Relaxed point defects in Y2O2S (P-3m1)

Each is one defect in a periodic cell, named by the atoms that it adds and removes. Nearby atoms may have rearranged, and its site needn't be the most stable one. Unless it was free, the lattice is the bulk crystal's, which may come from another functional.

One O vacancy (O23S12Y24, charge +1, atomic moments summing to 0.5 μB), relaxed in r2SCAN:
59
Lattice="7.5845 0 -6.6001 -3.7922 6.5684 -6.6001 3.7922 6.5684 6.6001" pbc="T T T"
O 1.862 5.472 -9.043
O 5.704 5.461 -9.048
Y 3.782 4.387 -8.471
Y 1.787 7.61 -8.415
Y 5.79 7.6 -8.415
S 3.795 6.604 -6.654
S 5.658 9.839 -6.653
S 1.903 3.296 -6.599
S 5.682 3.3 -6.61
S -0.039 6.572 -6.582
Y 7.583 2.192 -4.875
Y 3.801 2.204 -4.722
Y -1.912 5.476 -4.722
Y 1.893 5.477 -4.739
Y 5.698 5.471 -4.721
Y -0.01 8.752 -4.72
Y 3.793 8.76 -4.747
Y 7.584 8.756 -4.74
Y 5.687 12.056 -4.721
O -0.001 4.386 -4.165
O 3.808 4.392 -4.158
O 1.898 7.665 -4.169
O 5.687 7.666 -4.168
O 3.792 10.947 -4.169
O 7.567 10.956 -4.159
O 5.77 1.146 -4.076
O 7.584 4.283 -4.075
O -1.982 7.713 -4.075
O 0 2.193 -2.457
O 1.905 5.472 -2.455
O 3.792 8.761 -2.452
O 7.584 8.771 -2.455
O 1.887 12.039 -2.456
O 3.77 2.187 -2.448
O 5.699 5.509 -2.442
O 9.484 5.498 -2.448
O 0.021 8.735 -2.442
Y 1.877 1.089 -1.882
Y 0.017 4.37 -1.882
Y 3.8 4.387 -1.87
Y 1.919 7.655 -1.869
Y 5.687 7.692 -1.869
Y 9.482 7.687 -1.882
Y 0 10.939 -1.87
Y 3.77 10.935 -1.869
Y 7.589 4.504 -1.815
S 5.716 3.267 -0.053
S 1.911 3.285 -0.009
S 0.017 6.538 0.018
S 3.797 6.56 0.002
S 7.605 6.603 0.018
S 11.367 6.559 -0.009
S 1.884 9.856 0.001
Y 1.903 5.462 1.878
Y 5.691 5.476 1.861
Y 3.793 8.76 1.851
O 3.793 4.361 2.443
O 1.893 7.661 2.435
O 5.695 7.662 2.435

One S vacancy (O24S11Y24, charge +1, atomic moments summing to 0.4 μB), loosely relaxed in r2SCAN:
59
Lattice="7.5845 0 -6.6001 -3.7922 6.5684 -6.6001 3.7922 6.5684 6.6001" pbc="T T T"
O 1.877 5.469 -9.044
O 5.705 5.455 -9.044
O 3.804 8.777 -9.044
Y 3.788 4.389 -8.47
Y 5.686 7.65 -8.47
Y 1.913 7.662 -8.469
S 5.715 3.257 -6.604
S -0.031 6.558 -6.603
S 3.796 6.568 -6.612
S 5.702 9.884 -6.603
Y 3.818 2.189 -4.76
Y -0.005 8.735 -4.761
Y 7.576 8.772 -4.761
Y 7.598 2.228 -4.705
Y -1.862 5.442 -4.705
Y 1.909 5.46 -4.735
Y 5.696 5.484 -4.736
Y 3.783 8.751 -4.736
Y 5.652 12.027 -4.706
O 5.744 1.074 -4.187
O 3.809 4.374 -4.163
O -1.935 7.625 -4.188
O 1.892 7.649 -4.164
O 5.687 7.672 -4.163
O 7.579 10.998 -4.187
O 0.009 4.351 -4.138
O 7.607 4.393 -4.139
O 3.773 10.952 -4.14
O 3.82 2.178 -2.471
O -0.018 8.739 -2.473
O 7.584 8.783 -2.473
O 0.01 2.133 -2.424
O 1.905 5.462 -2.448
O 5.697 5.484 -2.448
O 9.528 5.505 -2.423
O 3.783 8.756 -2.448
O 1.849 12.06 -2.424
Y 1.938 1.107 -1.906
Y 0.018 4.36 -1.85
Y 3.807 4.379 -1.875
Y 1.894 7.65 -1.876
Y 5.685 7.672 -1.876
Y 9.452 7.688 -1.906
Y -0.003 10.904 -1.907
Y 3.773 10.942 -1.851
Y 7.596 4.399 -1.85
S 1.89 3.247 -0.008
S 5.692 3.282 -0.005
S 0.002 6.566 -0.005
S 3.797 6.565 0
S 7.623 6.574 -0.008
S 1.875 9.875 -0.007
S 5.692 9.85 -0.005
Y 1.904 5.48 1.859
Y 5.681 5.47 1.858
Y 3.803 8.746 1.859
O 3.789 4.357 2.432
O 1.887 7.675 2.432
O 5.713 7.663 2.432

One Y vacancy (O24S12Y23, charge -3), loosely relaxed in r2SCAN:
59
Lattice="7.5845 0 -6.6001 -3.7922 6.5684 -6.6001 3.7922 6.5684 6.6001" pbc="T T T"
O 1.941 5.404 -9.037
O 5.661 5.431 -9.027
O 3.793 8.761 -8.927
Y 1.927 7.674 -8.559
Y 5.667 7.687 -8.558
Y 3.815 4.336 -8.451
S 0.038 6.561 -6.65
S 5.654 3.278 -6.62
S 3.775 6.561 -6.6
S 5.707 9.84 -6.6
Y 5.683 5.441 -4.751
Y -0.024 8.783 -4.752
Y 3.793 8.76 -4.768
Y 5.723 12.053 -4.752
Y 3.817 2.182 -4.736
Y -1.899 5.5 -4.735
Y 1.876 5.483 -4.734
Y 7.587 8.734 -4.735
O 3.744 4.385 -4.158
O 1.9 7.678 -4.173
O 5.673 7.658 -4.173
O 3.806 10.938 -4.172
O 7.608 10.9 -4.157
O 5.406 0.917 -4.102
O -0.001 4.366 -4.143
O 7.573 4.717 -4.098
O -1.597 7.507 -4.1
O 1.865 5.512 -2.457
O 7.571 8.71 -2.457
O 3.79 8.759 -2.469
O 1.948 12.055 -2.456
O 0 2.194 -2.435
O 3.768 2.234 -2.429
O 5.602 5.477 -2.435
O 9.53 5.471 -2.427
O 0.042 8.836 -2.436
Y 7.574 4.351 -1.955
Y 3.745 4.381 -1.852
Y 5.676 7.637 -1.887
Y 1.874 7.689 -1.887
Y 0.027 10.993 -1.85
Y 3.827 10.953 -1.887
Y 1.898 1.12 -1.822
Y -0.022 4.376 -1.824
Y 9.502 7.647 -1.823
S 1.908 3.319 -0.021
S 5.69 3.306 0
S 7.556 6.544 -0.049
S -0.009 6.607 -0.049
S 3.789 6.603 -0.002
S 1.929 9.841 -0.003
S 5.663 9.833 -0.002
S 0.025 13.11 -0.019
Y 1.878 5.458 1.864
Y 5.708 5.486 1.867
Y 3.795 8.758 1.883
O 3.822 4.422 2.444
O 1.91 7.669 2.458
O 5.679 7.67 2.457

One Y vacancy (O24S12Y23, charge -2, atomic moments summing to 0.7 μB), loosely relaxed in r2SCAN:
59
Lattice="7.5845 0 -6.6001 -3.7922 6.5684 -6.6001 3.7922 6.5684 6.6001" pbc="T T T"
O 1.933 5.404 -9.031
O 5.662 5.43 -9.029
O 3.791 8.768 -8.916
Y 1.931 7.673 -8.554
Y 5.66 7.688 -8.555
Y 3.81 4.35 -8.455
S 0.028 6.571 -6.65
S 5.682 3.266 -6.613
S 3.781 6.561 -6.6
S 5.709 9.876 -6.599
Y 5.69 5.451 -4.751
Y 3.794 8.751 -4.761
Y 3.811 2.18 -4.736
Y -1.893 5.488 -4.728
Y 1.885 5.48 -4.744
Y 7.585 8.746 -4.738
Y -0.015 8.757 -4.729
Y 5.7 12.049 -4.73
O 0.006 4.366 -4.152
O 3.755 4.384 -4.166
O 1.907 7.667 -4.166
O 5.68 7.665 -4.172
O 3.792 10.931 -4.168
O 7.6 10.912 -4.158
O 5.403 0.922 -4.096
O 7.583 4.717 -4.098
O -1.612 7.504 -4.1
O 1.87 5.495 -2.456
O 7.573 8.725 -2.457
O 3.794 8.756 -2.465
O 1.932 12.05 -2.457
O 0.009 2.194 -2.44
O 3.761 2.245 -2.426
O 5.611 5.477 -2.439
O 9.547 5.486 -2.417
O 0.043 8.821 -2.432
Y 7.588 4.355 -1.956
Y 1.914 1.106 -1.856
Y -0.029 4.385 -1.85
Y 3.763 4.397 -1.878
Y 5.682 7.642 -1.888
Y 1.883 7.683 -1.88
Y 0.033 10.969 -1.864
Y 3.819 10.951 -1.879
Y 9.491 7.663 -1.841
S 0.015 0.011 -0.006
S 1.874 3.277 0.008
S 5.662 3.311 0.001
S 7.561 6.541 -0.048
S -0.003 6.598 -0.05
S 3.783 6.576 -0.004
S 5.675 9.826 -0.005
S 1.923 9.853 -0.005
Y 1.881 5.476 1.879
Y 5.7 5.481 1.864
Y 3.793 8.76 1.871
O 3.813 4.406 2.44
O 5.676 7.665 2.446
O 1.909 7.681 2.454

One interstitial O atom (O25S12Y24, charge -1, atomic moments summing to 0.9 μB), relaxed in r2SCAN:
61
Lattice="7.5845 0 -6.6001 -3.7922 6.5684 -6.6001 3.7922 6.5684 6.6001" pbc="T T T"
O 3.795 6.569 -9.902
O 1.836 5.442 -9.047
O 5.839 5.396 -9.001
O 3.796 8.924 -9.001
Y 3.83 4.453 -8.54
Y 5.623 7.626 -8.491
Y 1.978 7.654 -8.541
S 1.893 3.308 -6.628
S 5.69 3.284 -6.602
S 0.003 6.568 -6.602
S 3.791 6.572 -6.589
S 1.901 9.855 -6.597
S 5.691 9.852 -6.602
Y 3.738 2.226 -4.753
Y 7.552 2.115 -4.665
Y -1.972 5.483 -4.663
Y 1.881 5.479 -4.737
Y 5.691 5.459 -4.739
Y 7.584 8.689 -4.749
Y 0.029 8.769 -4.741
Y 3.803 8.772 -4.738
Y 5.759 12.079 -4.714
O 5.542 1.171 -4.204
O 0.017 4.362 -4.168
O 3.783 4.399 -4.159
O 7.584 4.396 -4.165
O 5.675 7.649 -4.158
O -1.831 7.695 -4.157
O 1.905 7.666 -4.156
O 7.587 10.781 -4.203
O 3.805 10.955 -4.162
O 3.786 8.756 -2.45
O 0.015 2.171 -2.445
O 3.78 2.206 -2.437
O 1.916 5.478 -2.444
O 5.676 5.49 -2.446
O 9.498 5.487 -2.446
O 7.59 8.739 -2.441
O -0.007 8.75 -2.442
O 1.893 12.038 -2.448
Y 1.917 1.088 -1.867
Y 0.06 4.342 -1.851
Y 3.803 4.374 -1.867
Y 7.59 4.447 -1.855
Y 1.884 7.662 -1.869
Y 5.693 7.68 -1.871
Y 9.484 7.678 -1.865
Y -0.006 10.933 -1.866
Y 3.768 10.935 -1.863
S 1.904 3.26 0.024
S 0.003 6.554 -0.007
S 3.795 6.568 -0.002
S 7.587 6.583 0.003
S 1.897 9.849 -0.008
Y 1.896 5.457 1.867
Y 5.706 5.474 1.865
Y 3.786 8.762 1.863
O 3.803 4.38 2.447
O 1.915 7.647 2.443
O 5.673 7.657 2.441
S 3.799 6.564 6.585

One interstitial S atom (O24S13Y24, charge -1, atomic moments summing to 0.9 μB), loosely relaxed in r2SCAN:
61
Lattice="7.5845 0 -6.6001 -3.7922 6.5684 -6.6001 3.7922 6.5684 6.6001" pbc="T T T"
S 3.795 6.569 -9.903
O 1.804 5.419 -9.058
O 5.911 5.354 -8.992
O 3.779 9.008 -8.989
Y 3.85 4.339 -8.501
Y 1.887 7.729 -8.495
Y 5.704 7.67 -8.428
S 5.69 3.285 -6.601
S 0.003 6.569 -6.602
S 3.791 6.576 -6.58
S 5.69 9.852 -6.602
Y 3.703 2.239 -4.754
Y 1.9 5.491 -4.752
Y 5.668 5.477 -4.751
Y 7.596 8.653 -4.752
Y 5.678 12.035 -4.776
Y 7.53 2.23 -4.705
Y -1.881 5.407 -4.71
Y 0.03 8.778 -4.733
Y 3.794 8.756 -4.75
O 5.469 1.211 -4.213
O 0.073 4.332 -4.179
O 3.779 4.406 -4.158
O 7.574 4.458 -4.173
O 1.901 7.669 -4.155
O 5.669 7.65 -4.158
O 7.602 10.698 -4.218
O 3.772 10.931 -4.174
O -1.799 7.716 -4.146
O 1.931 5.491 -2.453
O 5.658 5.504 -2.454
O 3.785 8.749 -2.46
O 0.019 2.163 -2.445
O 3.725 2.236 -2.426
O 9.505 5.485 -2.445
O 7.6 8.679 -2.432
O 0.026 8.774 -2.43
O 1.898 12.034 -2.449
Y 1.898 1.077 -1.852
Y 3.799 4.391 -1.861
Y 7.579 4.484 -1.852
Y 1.895 7.664 -1.866
Y 5.683 7.677 -1.869
Y 9.506 7.66 -1.853
Y 0.004 10.949 -1.853
Y 3.768 10.926 -1.87
Y 0.094 4.33 -1.85
S 1.908 3.269 0.035
S 5.677 3.304 0.007
S 0.018 6.551 -0.01
S 3.795 6.567 -0.002
S 7.57 6.586 0.006
S 1.914 9.832 -0.01
S 5.683 9.866 -0.038
Y 1.907 5.46 1.866
Y 5.695 5.472 1.863
Y 3.792 8.744 1.858
O 5.66 7.645 2.449
O 3.804 4.387 2.457
O 1.932 7.633 2.45
S 3.799 6.561 6.576

One interstitial Y atom (O24S12Y25, charge +2, atomic moments summing to 0.9 μB), relaxed in r2SCAN:
61
Lattice="7.5845 0 -6.6001 -3.7922 6.5684 -6.6001 3.7922 6.5684 6.6001" pbc="T T T"
S 3.8 6.571 -13.123
Y 3.796 6.568 -9.908
O 1.931 5.497 -9.05
O 5.654 5.476 -9.073
O 3.771 8.727 -9.066
Y 3.783 4.152 -8.308
Y 5.865 7.747 -8.32
Y 1.704 7.806 -8.301
S 3.79 6.565 -6.679
S 5.69 3.284 -6.602
S 0.003 6.568 -6.602
S 5.69 9.851 -6.602
Y 7.599 2.419 -4.898
Y -1.695 5.329 -4.906
Y 5.515 11.957 -4.886
Y 3.803 2.176 -4.717
Y 1.942 5.468 -4.743
Y 5.68 5.509 -4.739
Y 3.775 8.733 -4.741
Y -0.012 8.757 -4.709
Y 7.592 8.766 -4.72
O 0.069 4.341 -4.171
O 3.808 4.381 -4.173
O 7.598 4.452 -4.164
O -1.923 7.64 -4.155
O 1.899 7.651 -4.176
O 5.68 7.668 -4.173
O 3.737 10.913 -4.162
O 5.727 1.093 -4.13
O 7.612 10.976 -4.139
O 1.894 5.48 -2.462
O 5.689 5.468 -2.459
O 3.8 8.758 -2.458
O -0.011 2.187 -2.429
O 3.729 2.228 -2.434
O 9.494 5.468 -2.429
O 7.576 8.685 -2.44
O 0.06 8.791 -2.442
O 1.899 12.054 -2.427
Y 1.856 1.1 -1.861
Y -0.005 4.392 -1.887
Y 3.777 4.424 -1.877
Y 7.582 4.371 -1.884
Y 5.661 7.628 -1.874
Y 9.492 7.628 -1.864
Y 1.935 7.657 -1.88
Y 3.81 10.947 -1.895
Y 0.023 10.97 -1.862
S 1.917 3.318 -0.012
S 5.67 3.319 0.008
S 0.037 6.565 0.005
S 3.795 6.568 -0.001
S 7.551 6.571 -0.01
S 1.92 9.817 -0.013
S 5.674 9.819 0.008
Y 1.929 5.509 1.872
Y 5.654 5.479 1.877
Y 3.812 8.712 1.875
O 3.79 4.378 2.455
O 1.901 7.669 2.456
O 5.696 7.655 2.458

O in place of one Y atom (O25S12Y23, charge +1), loosely relaxed in r2SCAN:
60
Lattice="7.5845 0 -6.6001 -3.7922 6.5684 -6.6001 3.7922 6.5684 6.6001" pbc="T T T"
O 1.89 5.445 -9.016
O 5.663 5.365 -8.992
O 3.81 8.775 -8.837
Y 3.729 4.409 -8.517
Y 1.92 7.703 -8.5
Y 5.666 7.662 -8.543
S 1.931 3.278 -6.587
S 3.839 6.522 -6.584
S 0.001 6.552 -6.638
S 5.739 9.894 -6.602
S 7.552 13.011 -6.591
S 6.17 3.185 -6.369
O 7.609 2.445 -5.833
Y 1.922 5.465 -4.759
Y 3.765 2.161 -4.658
Y -1.915 5.471 -4.718
Y 5.727 5.547 -4.667
Y 0.003 8.691 -4.697
Y 3.793 8.769 -4.727
Y 7.589 8.787 -4.702
Y 5.645 12.104 -4.7
O 0.018 4.36 -4.184
O 3.838 4.376 -4.183
O 1.93 7.631 -4.159
O 3.776 10.933 -4.165
O 7.549 10.948 -4.15
O 7.592 4.715 -4.07
O -1.658 7.482 -4.095
O 5.713 7.73 -4.125
O 5.418 0.998 -4.049
O 1.892 12.013 -2.47
O -0.001 2.192 -2.389
O 3.661 2.268 -2.358
O 1.917 5.439 -2.447
O 5.643 5.528 -2.411
O 9.564 5.492 -2.406
O 0.054 8.757 -2.435
O 3.8 8.762 -2.436
O 7.637 8.796 -2.377
Y 0.007 4.418 -1.96
Y 1.878 1.041 -1.893
Y 3.84 4.431 -1.921
Y 7.599 4.369 -1.916
Y 9.484 7.624 -1.865
Y 1.926 7.654 -1.878
Y 0.029 10.896 -1.921
Y 3.79 10.949 -1.879
Y 5.707 7.686 -1.832
S 5.612 3.278 0.002
S 3.752 6.544 0.004
S 0.004 6.606 -0.037
S 7.572 6.58 -0.016
S 1.89 9.837 0.005
S 1.482 3.139 0.209
Y 5.674 5.445 1.837
Y 1.884 5.509 1.931
Y 3.787 8.745 1.868
O 3.771 4.342 2.401
O 5.649 7.637 2.455
O 1.902 7.693 2.472

O in place of one Y atom (O25S12Y23, charge -1), loosely relaxed in r2SCAN:
60
Lattice="7.5845 0 -6.6001 -3.7922 6.5684 -6.6001 3.7922 6.5684 6.6001" pbc="T T T"
O 1.914 5.42 -9.042
O 5.651 5.373 -9.003
O 3.773 8.754 -8.882
Y 3.743 4.39 -8.523
Y 1.906 7.687 -8.516
Y 5.65 7.679 -8.521
S 1.952 3.27 -6.589
S 3.816 6.506 -6.596
S 0.023 6.563 -6.64
S 5.699 9.832 -6.591
S 6.102 3.191 -6.379
O 7.577 2.572 -5.754
Y -1.915 5.496 -4.762
Y 1.913 5.478 -4.759
Y 5.69 12.075 -4.763
Y 3.761 2.158 -4.654
Y 5.725 5.529 -4.694
Y -0.003 8.715 -4.673
Y 3.808 8.764 -4.748
Y 7.606 8.763 -4.735
O 0.018 4.383 -4.185
O 3.815 4.381 -4.169
O 3.793 10.928 -4.176
O 7.575 10.927 -4.164
O 5.377 0.951 -4.059
O 7.583 4.748 -4.054
O -1.631 7.485 -4.07
O 1.929 7.643 -4.148
O 5.716 7.715 -4.129
O 1.921 12.012 -2.468
O 0 2.222 -2.424
O 3.659 2.273 -2.354
O 1.911 5.452 -2.44
O 5.625 5.516 -2.414
O 9.54 5.468 -2.409
O 0.057 8.778 -2.416
O 3.809 8.759 -2.444
O 7.646 8.776 -2.389
Y 7.586 4.34 -1.918
Y -0.008 4.43 -1.945
Y 3.823 4.431 -1.91
Y 1.905 7.669 -1.854
Y 3.805 10.947 -1.884
Y 1.856 1.04 -1.845
Y 9.519 7.608 -1.84
Y 5.71 7.678 -1.847
Y 0.017 10.933 -1.849
S 0.016 13.017 -0.055
S 5.601 3.286 0.005
S 3.772 6.548 0.007
S 0.007 6.59 -0.04
S 7.569 6.567 -0.028
S 1.944 9.825 0.006
S 1.475 3.164 0.22
Y 5.684 5.445 1.858
Y 1.884 5.497 1.926
Y 3.793 8.757 1.875
O 3.784 4.364 2.43
O 5.65 7.634 2.465
O 1.919 7.683 2.474

O in place of one Y atom (O25S12Y23, charge -3), loosely relaxed in r2SCAN:
60
Lattice="7.5845 0 -6.6001 -3.7922 6.5684 -6.6001 3.7922 6.5684 6.6001" pbc="T T T"
O 1.953 5.35 -9.051
O 5.641 5.37 -9.047
O 3.792 8.75 -8.931
Y 1.934 7.627 -8.578
Y 5.659 7.636 -8.578
Y 3.809 4.254 -8.482
S 0.038 6.503 -6.66
S 5.64 3.227 -6.635
S 3.762 6.501 -6.626
S 1.889 9.825 -6.612
S 5.709 9.781 -6.609
Y 3.824 2.119 -4.753
Y 1.86 5.427 -4.755
Y 5.596 5.436 -4.789
Y -0.03 8.72 -4.763
Y 3.757 8.724 -4.783
Y 5.739 11.98 -4.758
Y -1.909 5.425 -4.75
Y 7.589 8.605 -4.744
O -0.003 4.316 -4.16
O 3.712 4.319 -4.192
O 1.888 7.612 -4.187
O 5.583 7.643 -4.206
O 7.608 10.799 -4.179
O 3.814 10.888 -4.18
O 5.421 0.857 -4.118
O 7.572 4.462 -4.146
O -1.61 7.442 -4.116
O 7.567 5.936 -3.762
O 1.855 5.445 -2.472
O 7.579 8.618 -2.485
O 3.774 8.701 -2.472
O 0.035 8.764 -2.454
O 1.964 11.999 -2.462
O 0.025 2.141 -2.435
O 3.77 2.166 -2.44
O 5.52 5.363 -2.441
O 9.611 5.356 -2.425
Y 3.713 4.304 -1.864
Y 7.58 4.326 -1.877
Y 5.676 7.539 -1.94
Y 1.868 7.622 -1.903
Y 9.516 7.554 -1.867
Y 3.838 10.888 -1.895
Y 1.903 1.055 -1.83
Y -0.034 4.318 -1.839
Y 0.065 10.908 -1.85
S -0.018 6.528 -0.096
S 7.569 6.49 -0.061
S 1.907 3.274 -0.003
S 3.797 6.539 -0.013
S 1.932 9.769 -0.012
S 5.68 9.761 -0.037
S 0.032 13.036 -0.025
Y 1.968 5.453 1.841
Y 5.728 5.432 1.859
Y 3.834 8.722 1.864
O 3.859 4.362 2.424
O 5.695 7.607 2.443
O 2.001 7.653 2.435

O in place of one Y atom (O25S12Y23, charge -5), loosely relaxed in r2SCAN:
60
Lattice="7.5845 0 -6.6001 -3.7922 6.5684 -6.6001 3.7922 6.5684 6.6001" pbc="T T T"
O 1.985 5.336 -9.075
O 5.72 5.381 -9.041
O 4.021 8.649 -8.93
Y 1.991 7.85 -8.728
Y 3.854 4.341 -8.459
Y 5.797 7.612 -8.538
S 0.061 6.552 -6.687
S 5.69 3.25 -6.644
S 3.816 6.532 -6.612
S 5.757 9.805 -6.622
S 1.941 9.85 -6.587
Y -1.863 5.457 -4.757
Y 1.842 5.508 -4.769
Y 3.842 8.717 -4.803
Y 7.62 8.695 -4.76
Y 0.022 8.773 -4.782
Y 5.749 11.95 -4.785
Y 3.926 2.232 -4.667
Y 5.658 5.303 -4.668
O 5.357 0.761 -4.168
O 0.013 4.329 -4.159
O 3.592 4.429 -4.221
O 7.665 4.879 -4.16
O 1.937 7.68 -4.194
O 5.717 7.69 -4.199
O 3.828 10.9 -4.203
O 7.666 10.864 -4.176
O -1.489 7.439 -4.11
O 5.639 3.309 -3.18
O 1.862 5.51 -2.473
O 9.61 5.46 -2.465
O 7.627 8.72 -2.476
O 0.112 8.817 -2.461
O 3.81 8.772 -2.493
O 1.966 12.015 -2.48
O 3.6 2.106 -2.41
O 0.005 2.168 -2.445
O 5.564 5.678 -2.423
Y 7.444 4.236 -2.126
Y 3.889 4.279 -1.967
Y 1.935 7.654 -1.903
Y 5.713 7.71 -1.89
Y 0.047 10.955 -1.875
Y 3.871 10.964 -1.913
Y 1.86 1.055 -1.832
Y 0.042 4.342 -1.828
Y 9.503 7.603 -1.844
S 7.587 6.497 -0.105
S 0.055 6.584 -0.073
S 1.964 3.314 -0.025
S 3.828 6.593 -0.02
S 1.973 9.823 -0.024
S 5.692 9.835 -0.014
S 0.038 13.07 -0.011
Y 1.978 5.477 1.827
Y 5.763 5.484 1.827
Y 3.841 8.734 1.859
O 3.887 4.395 2.414
O 5.674 7.631 2.418
O 1.953 7.669 2.435

O in place of one Y atom (O25S12Y23, charge -2, atomic moments summing to 0.7 μB), loosely relaxed in r2SCAN:
60
Lattice="7.5845 0 -6.6001 -3.7922 6.5684 -6.6001 3.7922 6.5684 6.6001" pbc="T T T"
O 1.881 5.404 -8.992
O 5.596 5.44 -9.015
O 3.74 8.748 -8.872
Y 1.873 7.66 -8.506
Y 5.612 7.667 -8.49
Y 3.759 4.351 -8.423
S 5.632 3.282 -6.6
S 3.751 6.541 -6.563
S 7.573 6.538 -6.606
S -0.019 6.567 -6.601
S 5.668 9.832 -6.572
S 7.577 13.104 -6.591
Y 3.775 2.153 -4.71
Y 1.877 5.43 -4.714
Y 5.701 5.424 -4.75
Y -1.957 5.517 -4.721
Y 3.8 8.721 -4.711
Y 7.54 8.765 -4.707
Y 5.673 12.053 -4.713
Y 0.09 8.637 -4.547
O 3.761 4.365 -4.15
O 5.362 0.92 -4.051
O -0.039 4.38 -4.145
O 7.593 4.661 -4.073
O 1.966 7.574 -4.069
O 5.667 7.639 -4.143
O 3.768 10.902 -4.142
O 7.553 10.916 -4.132
O -1.64 7.527 -4.042
O -0.096 2.148 -2.497
O 3.682 2.241 -2.366
O 1.86 5.413 -2.384
O 5.613 5.456 -2.426
O 3.789 8.737 -2.411
O 7.525 8.735 -2.414
O 1.888 11.994 -2.442
O 9.507 5.495 -2.348
O 0.064 8.766 -2.327
Y 1.821 1.049 -1.881
Y 7.56 4.327 -1.918
Y -0.11 4.36 -1.885
Y 3.789 4.395 -1.905
Y 5.674 7.631 -1.851
Y 1.9 7.622 -1.779
Y 9.449 7.677 -1.766
Y -0.01 10.949 -1.793
Y 3.786 10.928 -1.849
O 1.339 2.98 -0.672
S 5.607 3.275 0.048
S 7.52 6.522 -0.007
S 3.78 6.573 0.037
S 1.889 9.84 0.032
S 5.644 9.825 0.034
S 2.327 3.491 0.433
Y 5.671 5.436 1.888
Y 3.748 8.764 1.876
Y 1.849 5.595 2.025
O 3.759 4.359 2.475
O 5.634 7.625 2.458
O 1.834 7.729 2.49

O in place of one Y atom (O25S12Y23, charge -4, atomic moments summing to 0.9 μB), loosely relaxed in r2SCAN:
60
Lattice="7.5845 0 -6.6001 -3.7922 6.5684 -6.6001 3.7922 6.5684 6.6001" pbc="T T T"
O 1.937 5.346 -9.059
O 5.669 5.38 -9.049
O 3.788 8.708 -8.909
Y 1.932 7.614 -8.575
Y 5.657 7.637 -8.567
Y 3.821 4.297 -8.468
S 5.652 3.213 -6.65
S 0.037 6.495 -6.663
S 3.778 6.491 -6.615
S 1.876 9.817 -6.617
S 5.717 9.773 -6.609
Y 3.844 2.124 -4.763
Y -1.909 5.427 -4.756
Y 1.889 5.421 -4.759
Y -0.043 8.724 -4.766
Y 3.739 8.729 -4.804
Y 5.739 11.973 -4.773
Y 5.732 5.423 -4.715
Y 7.582 8.563 -4.709
O 0.006 4.318 -4.166
O 3.731 4.312 -4.184
O 7.574 4.299 -4.185
O 1.88 7.608 -4.189
O 5.529 7.664 -4.235
O 7.614 10.83 -4.179
O 3.799 10.893 -4.192
O 5.429 0.852 -4.123
O -1.619 7.447 -4.116
O 7.572 6.366 -3.49
O 0.025 2.127 -2.451
O 1.849 5.44 -2.476
O 0.047 8.744 -2.45
O 3.777 8.701 -2.481
O 7.568 8.726 -2.462
O 1.956 11.99 -2.474
O 3.767 2.152 -2.446
O 5.517 5.315 -2.431
O 9.623 5.323 -2.417
Y 7.581 4.338 -1.963
Y 5.738 7.499 -1.992
Y 3.698 4.29 -1.86
Y 9.444 7.53 -1.931
Y 1.895 7.614 -1.899
Y 3.834 10.876 -1.904
Y 1.893 1.047 -1.838
Y -0.037 4.288 -1.843
Y 0.07 10.89 -1.848
S -0.012 6.518 -0.076
S 7.565 6.479 -0.059
S 1.89 3.255 -0.018
S 3.798 6.529 -0.026
S 1.935 9.768 -0.018
S 5.685 9.761 -0.041
S 0.022 13.044 -0.046
Y 5.694 5.427 1.844
Y 3.857 8.723 1.842
Y 1.83 5.449 1.909
O 3.832 4.35 2.426
O 5.709 7.603 2.434
O 2.047 7.683 2.4

S in place of one Y atom (O24S13Y23, charge +1), loosely relaxed in r2SCAN:
60
Lattice="7.5845 0 -6.6001 -3.7922 6.5684 -6.6001 3.7922 6.5684 6.6001" pbc="T T T"
O 5.665 5.412 -9.001
O 1.898 5.47 -9.033
O 3.768 8.765 -8.88
Y 3.735 4.429 -8.527
Y 1.872 7.702 -8.498
Y 5.651 7.685 -8.509
S 1.946 3.288 -6.598
S 7.601 6.523 -6.563
S -0.002 6.591 -6.628
S 3.804 6.553 -6.585
S 5.71 9.858 -6.575
S 5.911 3.188 -6.434
S 7.567 2.778 -5.202
Y -1.923 5.535 -4.755
Y 1.895 5.501 -4.761
Y 5.636 5.588 -4.767
Y 3.72 2.18 -4.651
Y 0.024 8.712 -4.654
Y 3.805 8.79 -4.72
Y 7.609 8.805 -4.738
Y 5.679 12.12 -4.734
O 7.575 4.126 -4.346
O 0.005 4.41 -4.187
O 3.83 4.43 -4.185
O 3.791 10.955 -4.155
O 7.567 10.97 -4.166
O 5.414 1.043 -4.066
O -1.698 7.566 -4.082
O 1.934 7.658 -4.128
O 5.718 7.707 -4.14
O 9.372 5.424 -2.524
O 5.802 5.465 -2.528
O 1.884 12.015 -2.452
O -0.029 2.236 -2.429
O 3.634 2.312 -2.353
O 1.92 5.45 -2.43
O 0.052 8.782 -2.392
O 3.824 8.761 -2.43
O 7.653 8.797 -2.411
Y -0.005 4.429 -1.966
Y 1.841 1.039 -1.865
Y 3.872 4.459 -1.946
Y 9.487 7.599 -1.884
Y 5.738 7.687 -1.858
Y -0.015 10.943 -1.853
Y 3.794 10.961 -1.864
Y 1.923 7.678 -1.844
Y 7.587 4.283 -1.744
S 5.608 3.303 0.018
S 3.807 6.549 -0.018
S 7.568 6.581 -0.012
S 11.342 6.573 -0.048
S 1.91 9.852 0.008
S 1.643 3.167 0.172
Y 1.981 5.536 1.853
Y 5.694 5.461 1.869
Y 3.793 8.79 1.86
O 3.77 4.387 2.439
O 1.929 7.658 2.443
O 5.634 7.642 2.465
